Relaxed crystal structures

InNbS2 (P-6m2), relaxed in r2SCAN:
{"group": "P-6m2", "cell": {"a": 3.324, "c": 8.716}, "sites": [["In", "1a", 0, 0, 0], ["Nb", "1d", "1/3", "2/3", 0.5], ["S", "2g", 0, 0, 0.3212]]}

InTa2S4 (Imm2), relaxed in r2SCAN:
{"group": "Imm2", "cell": {"a": 3.349, "b": 15.985, "c": 5.794}, "sites": [["In", "2a", 0, 0, 0.305], ["Ta", "4d", 0, 0.2505, 0.3364], ["S", "4d", 0, 0.153, 0.0029], ["S", "4d", 0, 0.3464, 0.0031]]}

InTaS2 (R3m), relaxed in r2SCAN:
{"group": "R3m", "cell": {"a": 3.322, "c": 26.519}, "sites": [["In", "3a", 0, 0, 0.8413], ["Ta", "3a", 0, 0, 0.0099], ["S", "3a", 0, 0, 0.7352], ["S", "3a", 0, 0, 0.618]]}

In2Ta3S6 (Amm2), relaxed in r2SCAN:
{"group": "Amm2", "cell": {"a": 8.035, "b": 3.35, "c": 17.4}, "sites": [["In", "2a", 0, 0, 0], ["In", "2a", 0, 0, 0.3106], ["Ta", "2b", 0.5, 0, -0.0006], ["Ta", "2b", 0.5, 0, 0.332], ["Ta", "2b", 0.5, 0, 0.6663], ["S", "4c", 0.3078, 0, 0.8881], ["S", "4c", 0.3068, 0, 0.221], ["S", "4c", 0.3074, 0, 0.5554]]}

InTa2S4 (Cm), relaxed in r2SCAN:
{"group": "Cm", "cell": {"a": 16.029, "b": 3.349, "c": 5.799, "beta": 94.86}, "sites": [["In", "2a", 0.25, 0, 0.0833], ["Ta", "2a", 0.0054, 0, 0.0031], ["Ta", "2a", 0.5066, 0, 0.5032], ["S", "2a", 0.1032, 0, 0.3598], ["S", "2a", 0.9096, 0, 0.3146], ["S", "2a", 0.6028, 0, 0.8586], ["S", "2a", 0.409, 0, 0.8133]]}

PbInNbS2 (R3m), relaxed in r2SCAN:
{"group": "R3m", "cell": {"a": 3.373, "c": 35.117}, "sites": [["In", "3a", 0, 0, 0.7914], ["Pb", "3a", 0, 0, 0.5469], ["Nb", "3a", 0, 0, 0.0039], ["S", "3a", 0, 0, 0.7145], ["S", "3a", 0, 0, 0.6269]]}

PbInNbS2 (Amm2), relaxed in r2SCAN:
{"group": "Amm2", "cell": {"a": 3.372, "b": 23.367, "c": 5.835}, "sites": [["Pb", "4d", 0, 0.1865, 0], ["In", "4e", 0.5, 0.1811, 0.5003], ["Nb", "2a", 0, 0, 0.3325], ["Nb", "2b", 0.5, 0, 0.8332], ["S", "4d", 0, 0.0659, 0.9993], ["S", "4e", 0.5, 0.0658, 0.4994]]}

PbInNbS2 (Amm2), relaxed in PBEsol:
{"group": "Amm2", "cell": {"a": 3.343, "b": 23.042, "c": 5.742}, "sites": [["Pb", "4d", 0, 0.1891, 0], ["In", "4e", 0.5, 0.1827, 0.5001], ["Nb", "2a", 0, 0, 0.3309], ["Nb", "2b", 0.5, 0, 0.8321], ["S", "4d", 0, 0.0667, 0.9975], ["S", "4e", 0.5, 0.0665, 0.4975]]}

PbInNbS2 (R3m), relaxed in PBEsol:
{"group": "R3m", "cell": {"a": 3.331, "c": 34.537}, "sites": [["In", "3a", 0, 0, 0.789], ["Pb", "3a", 0, 0, 0.5411], ["Nb", "3a", 0, 0, 0.0001], ["S", "3a", 0, 0, 0.7113], ["S", "3a", 0, 0, 0.6224]]}
